Relaxed point defects in CoAl2O4 (Fd-3m)

Each is one defect in a periodic cell, named by the atoms that it adds and removes. Nearby atoms may have rearranged, and its site needn't be the most stable one. Unless it was free, the lattice is the bulk crystal's, which may come from another functional.

One O vacancy (Al32Co16O63), relaxed in r2SCAN:
111
Lattice="-8.0939 8.0939 0 0 -8.0939 -8.0939 -8.0939 0 8.0939" pbc="T T T"
O -2.139 -6.182 -6.182
O -6.182 -2.139 -6.182
Al -4.043 -6.068 -6.068
Al -6.068 -4.043 -6.068
Al -8.084 -2.002 -6.075
Al -10.096 0.01 -6.075
O -4.161 -4.161 -5.951
O -8.181 -0.087 -5.955
Co -1.001 -5.062 -5.062
Co -5.062 -1.001 -5.062
O -4.161 -5.951 -4.161
O -5.951 -4.161 -4.161
O -8.219 -1.913 -4.166
O -10.007 -0.125 -4.166
Al -6.068 -6.068 -4.043
Al -4.045 -4.045 -4.045
Al -2.022 -2.022 -4.045
Al -8.103 -0.009 -4.048
Al -6.099 1.994 -4.045
O -2.136 -3.93 -3.93
O -3.93 -2.136 -3.93
O -6.197 0.101 -3.915
O -7.993 1.897 -3.915
Co -7.084 -3.035 -3.035
Co -11.129 1.01 -3.035
O -10.25 -2.156 -2.156
O -6.182 -6.182 -2.139
O -3.93 -3.93 -2.136
O -2.138 -2.138 -2.138
O -7.982 0.112 -2.134
O -6.19 1.904 -2.141
Al -8.084 -6.075 -2.002
Al -2.022 -4.045 -2.022
Al -4.045 -2.022 -2.022
Al -14.169 0.01 -2.002
Al -6.074 -0.003 -2.015
Al -8.097 2.02 -2.015
O -8.219 -4.166 -1.913
O -5.953 -1.905 -1.905
O -12.26 -0.125 -1.913
O -4.163 -0.113 -1.905
O -9.999 2.141 -1.905
O -8.207 3.93 -1.905
Co -5.062 -5.062 -1.001
Co -9.119 -1.025 -1.025
Co -1.006 -1.006 -1.006
Co -5.063 3.031 -1
O -8.181 -5.955 -0.087
O -10.007 -4.166 -0.125
O -12.26 -1.913 -0.125
O -4.163 -1.905 -0.113
O -14.048 -0.087 -0.087
O -5.952 -0.113 -0.113
O -8.207 2.142 -0.113
O -9.999 3.93 -0.113
Al -10.096 -6.075 0.01
Al -8.103 -4.048 -0.009
Al -14.169 -2.002 0.01
Al -6.074 -2.015 -0.003
Al -12.142 -0.009 -0.009
Al -4.04 0.004 0.004
Al -10.108 2.02 -0.003
Al -8.09 4.054 0.004
O -6.197 -3.915 0.101
O -7.982 -2.134 0.112
O -10.228 0.112 0.112
O -2.137 0.119 0.119
O -12.009 1.897 0.101
O -3.924 1.909 0.12
O -6.185 4.17 0.12
O -7.975 5.956 0.119
Co -11.129 -3.035 1.01
Co -7.078 1.016 1.016
Co -11.135 5.052 1.013
Co -14.985 1.203 1.203
O -7.993 -3.915 1.897
O -6.19 -2.141 1.904
O -12.009 0.101 1.897
O -3.924 0.12 1.909
O -10.235 1.904 1.904
O -7.974 4.17 1.909
Al -6.099 -4.045 1.994
Al -8.097 -2.015 2.02
Al -10.108 -0.003 2.02
Al -12.139 1.994 1.994
O -9.999 -1.905 2.141
O -8.207 -0.113 2.142
O -5.951 2.143 2.143
O -12.304 3.883 2.108
O -9.997 6.191 2.13
Co -5.063 -1 3.031
Co -9.094 3.031 3.031
O -8.207 -1.905 3.93
O -9.999 -0.113 3.93
O -12.304 2.108 3.883
O -14.08 3.883 3.883
Al -12.162 4.026 4.026
Al -10.128 6.06 4.033
Al -8.09 0.004 4.054
O -10.257 4.144 4.144
O -12.044 5.931 4.144
O -6.185 0.12 4.17
O -7.974 1.909 4.17
Co -11.135 1.013 5.052
Co -15.175 5.052 5.052
O -12.044 4.144 5.931
O -7.975 0.119 5.956
Al -10.128 4.033 6.06
Al -12.155 6.06 6.06
O -9.997 2.13 6.191
O -14.058 6.191 6.191
